Relaxed structures: HMnOCl

One point defect at a time was put into HMnOCl: O vacancy; Mn-on-Cl antisite; Mn vacancy. The perfect cell has 32 atoms. Its lattice was held, and the atoms relaxed.

HMnOCl (Cmc21), spin-polarized, relaxed in HSE06:
{"group": "Cmc2_1", "cell": {"a": 3.503, "b": 6.052, "c": 10.542}, "sites": [["Cl", "4a", 0, 0.3318, 0.1557], ["H", "4a", 0, 0.0001, 0.3313], ["Mn", "4a", 0, 0.333, 0.4991], ["O", "4a", 0, 0.0002, 0.9229]]}

A neutral O vacancy in HMnOCl (Cmc21), 32-atom cell, spin-polarized, relaxed in r2SCAN:
31
Lattice="-3.4902 6.032 0 -3.4902 -6.032 0 3.4902 0 10.2925" pbc="T T T"
Mn -3.49 -4.087 0.085
Mn -5.268 -0.986 0.091
Mn -1.713 -0.986 0.091
Mn -3.49 2.013 0.103
H 0 -0.003 0.683
O -1.763 -3.011 0.847
O -1.727 3.021 0.847
O -3.49 -0.009 0.852
H -1.772 -3.006 1.817
H -3.49 -0.014 1.822
H -1.718 3.026 1.817
Cl -1.742 -1.013 3.51
Cl -3.49 1.999 3.509
Cl 0 1.993 3.515
Cl -1.748 5.019 3.51
Mn -3.49 -2.006 5.149
Mn -1.749 -5.022 5.166
Mn 0 -2 5.16
Mn -1.742 1.01 5.166
O -1.742 -3.013 5.959
O -3.49 0.003 5.959
O 0 0.001 5.968
O -1.748 3.019 5.959
H -1.737 -3.006 6.928
H -3.49 -0.004 6.928
H 0 -0.014 6.937
H -1.753 3.026 6.928
Cl 0 -2 8.732
Cl -1.746 1.012 8.726
Cl 1.746 1.012 8.726
Cl 0 4.028 8.716

A neutral O vacancy in HMnOCl (Cmc21), 32-atom cell, spin-polarized, relaxed in PBEsol:
31
Lattice="-3.4471 5.9343 0 -3.4471 -5.9343 0 3.4471 0 10.1426" pbc="T T T"
Mn -3.447 -4.057 0.081
Mn -5.213 -0.963 0.093
Mn -1.681 -0.963 0.093
Mn -3.447 1.987 0.13
H 0 -0.01 0.663
O -1.756 -2.959 0.83
O -3.447 -0.009 0.839
O -1.691 2.975 0.83
H -1.775 -2.944 1.816
H -3.447 -0.019 1.825
H -1.672 2.99 1.816
Cl -1.721 -1.009 3.428
Cl 0 1.944 3.44
Cl -3.447 1.953 3.431
Cl -1.726 4.925 3.428
Mn -1.727 -4.936 5.092
Mn -3.447 -1.971 5.069
Mn 0 -1.961 5.076
Mn -1.72 0.999 5.092
O -1.718 -2.961 5.869
O -3.447 0.003 5.87
O 0 0.002 5.882
O -1.729 2.973 5.869
H -1.709 -2.947 6.853
H -3.447 -0.012 6.854
H 0 -0.031 6.865
H -1.738 2.987 6.853
Cl 0 -1.955 8.581
Cl -1.727 1.002 8.588
Cl 1.727 1.002 8.588
Cl 0 3.968 8.565

A neutral O vacancy in HMnOCl (Cmc21), 32-atom cell, spin-polarized, relaxed in HSE06:
31
Lattice="-3.5026 6.0518 0 -3.5026 -6.0518 0 3.5026 0 10.5418" pbc="T T T"
Mn -3.503 -4.075 0.072
Mn -5.279 -0.99 0.078
Mn -1.727 -0.99 0.078
Mn -3.503 2.023 0.1
H 0 0.001 0.696
O -1.765 -3.018 0.867
O -3.503 -0.007 0.87
O -1.737 3.034 0.867
H -1.775 -3.012 1.833
H -3.503 -0.014 1.836
H -1.728 3.04 1.833
Cl -1.752 -1.019 3.642
Cl -3.503 2.005 3.633
Cl 0 2.004 3.645
Cl -1.751 5.032 3.642
Mn -1.754 -5.045 5.281
Mn -3.503 -2.019 5.273
Mn 0 -2.014 5.276
Mn -1.748 1.007 5.281
O -1.747 -3.028 6.096
O -3.503 0.002 6.097
O 0 -0.002 6.102
O -1.756 3.024 6.096
H -1.742 -3.025 7.061
H -3.503 0 7.062
H 0 -0.011 7.067
H -1.761 3.027 7.061
Cl 0 -2.005 8.982
Cl -1.751 1.018 8.98
Cl 1.751 1.018 8.98
Cl 0 4.042 8.972

A neutral Mn-on-Cl antisite in HMnOCl (Cmc21), 32-atom cell, spin-polarized, relaxed in r2SCAN:
32
Lattice="-3.4902 6.032 0 -3.4902 -6.032 0 3.4902 0 10.2925" pbc="T T T"
Mn -3.504 -4.084 0.047
Mn -5.253 -1.061 0.093
Mn -1.755 -1.061 0.093
O -1.715 -3.101 0.768
O -3.504 -0.038 0.799
O -0.014 -0.038 0.835
O -1.803 2.931 0.768
H -1.57 -3.152 1.727
H -1.947 2.879 1.727
H -3.504 0.048 1.765
H -0.014 -0.033 1.806
Cl -1.788 -1.157 3.372
Cl -3.504 1.948 3.389
Cl -1.73 4.875 3.372
Mn -3.504 -2.967 3.572
Mn -1.913 -4.893 5.01
Mn -1.605 1.139 5.01
Mn -0.014 -2.025 5.09
O -0.014 -0.081 5.888
O -3.504 0.149 5.868
Mn -3.504 -1.968 5.998
O -1.625 -3.007 6.069
O -1.892 3.025 6.069
H -3.504 0.415 6.8
H -0.014 -0.089 6.858
H -1.406 -3.153 7.003
H -2.112 2.879 7.003
Cl -1.78 0.936 8.64
Cl 1.753 0.936 8.64
Cl -0.014 4.01 8.641
Cl -0.014 -2.048 8.743
Mn -0.014 1.914 10.181

A neutral Mn-on-Cl antisite in HMnOCl (Cmc21), 32-atom cell, spin-polarized, relaxed in PBEsol:
32
Lattice="-3.4471 5.9343 0 -3.4471 -5.9343 0 3.4471 0 10.1426" pbc="T T T"
Mn -5.194 -1.025 0.024
Mn -1.727 -1.025 0.024
Mn -3.461 -3.966 0.214
O -1.644 -3.008 0.745
O -1.83 2.926 0.745
O -3.461 -0.05 0.772
O -0.014 -0.04 0.831
H -1.493 -2.998 1.72
H -1.981 2.937 1.72
H -0.014 -0.056 1.817
H -3.461 0.048 1.752
Cl -3.461 1.803 3.332
Cl -1.809 -1.288 3.387
Cl -1.666 4.647 3.387
Mn -3.461 -3.136 3.495
Mn -1.864 -4.777 4.946
Mn -1.611 1.158 4.946
Mn -0.014 -1.965 5.061
Mn -3.461 -1.93 5.799
O -0.014 -0.007 5.773
O -3.461 0.152 5.788
O -1.617 -2.964 5.974
O -1.857 2.97 5.974
H -3.461 0.381 6.746
H -0.014 0.018 6.76
H -1.443 -3.126 6.933
H -2.031 2.809 6.933
Cl -0.014 3.972 8.425
Cl -1.771 0.955 8.49
Cl 1.743 0.955 8.49
Cl -0.014 -2.018 8.577
Mn -0.014 1.869 10.003

A neutral Mn-on-Cl antisite in HMnOCl (Cmc21), 32-atom cell, spin-polarized, relaxed in HSE06:
32
Lattice="-3.5026 6.0518 0 -3.5026 -6.0518 0 3.5026 0 10.5418" pbc="T T T"
Mn -3.516 -4.112 0.037
Mn -5.269 -1.073 0.074
Mn -1.764 -1.073 0.074
O -1.727 -3.118 0.787
O -3.516 -0.05 0.808
O -0.014 -0.058 0.832
O -1.803 2.934 0.787
H -1.585 -3.157 1.742
H -1.945 2.895 1.742
H -0.014 -0.077 1.8
H -3.516 0.018 1.772
Cl -1.771 -1.114 3.451
Cl -3.516 1.981 3.508
Cl -1.76 4.938 3.451
Mn -3.516 -2.897 3.696
Mn -1.914 -4.918 5.147
Mn -1.617 1.134 5.147
Mn -0.014 -2.035 5.195
O -0.014 -0.09 6.028
O -3.516 0.152 6.033
O -1.626 -3.011 6.224
Mn -3.516 -1.974 6.18
O -1.904 3.041 6.224
H -0.014 -0.112 6.994
H -3.516 0.432 6.957
H -1.383 -3.148 7.149
H -2.147 2.904 7.149
Cl -1.785 0.928 8.894
Cl 1.757 0.928 8.894
Cl -0.014 4.002 8.88
Cl -0.014 -2.076 8.983
Mn -0.014 1.917 10.442

A neutral Mn vacancy in HMnOCl (Cmc21), 32-atom cell, spin-polarized, relaxed in r2SCAN:
31
Lattice="-3.4902 6.032 0 -3.4902 -6.032 0 3.4902 0 10.2925" pbc="T T T"
Mn -5.217 -0.999 0.159
O -4.866 3.195 0.711
O -0.145 -0.39 0.76
O -3.415 0.013 0.836
O -2.139 3.042 0.78
H -0.244 0.349 1.382
H -1.196 -2.724 1.661
H -2.191 2.951 1.746
H -3.348 0.062 1.802
Cl -1.779 -1.083 3.545
Cl -0.038 1.929 3.508
Cl -3.518 1.956 3.507
Cl -1.766 4.954 3.507
Mn -1.79 -5.074 5.131
Mn -3.513 -2.056 5.164
Mn -0.019 -2.042 5.171
Mn -1.755 0.968 5.152
O -3.519 -0.009 5.938
O -1.748 -3.078 5.953
O -0.026 -0.046 5.99
O -1.778 2.971 5.968
H -1.786 -3.074 6.92
H -3.523 -0.057 6.905
H -1.764 2.971 6.937
H -0.017 -0.04 6.959
Cl 0.103 4.121 8.464
Cl 1.683 1.024 8.836
Cl 0.099 -1.95 8.889
Cl -1.627 1.089 8.885
Mn 1.763 -1.018 10.217
Mn -0.001 2.094 10.18
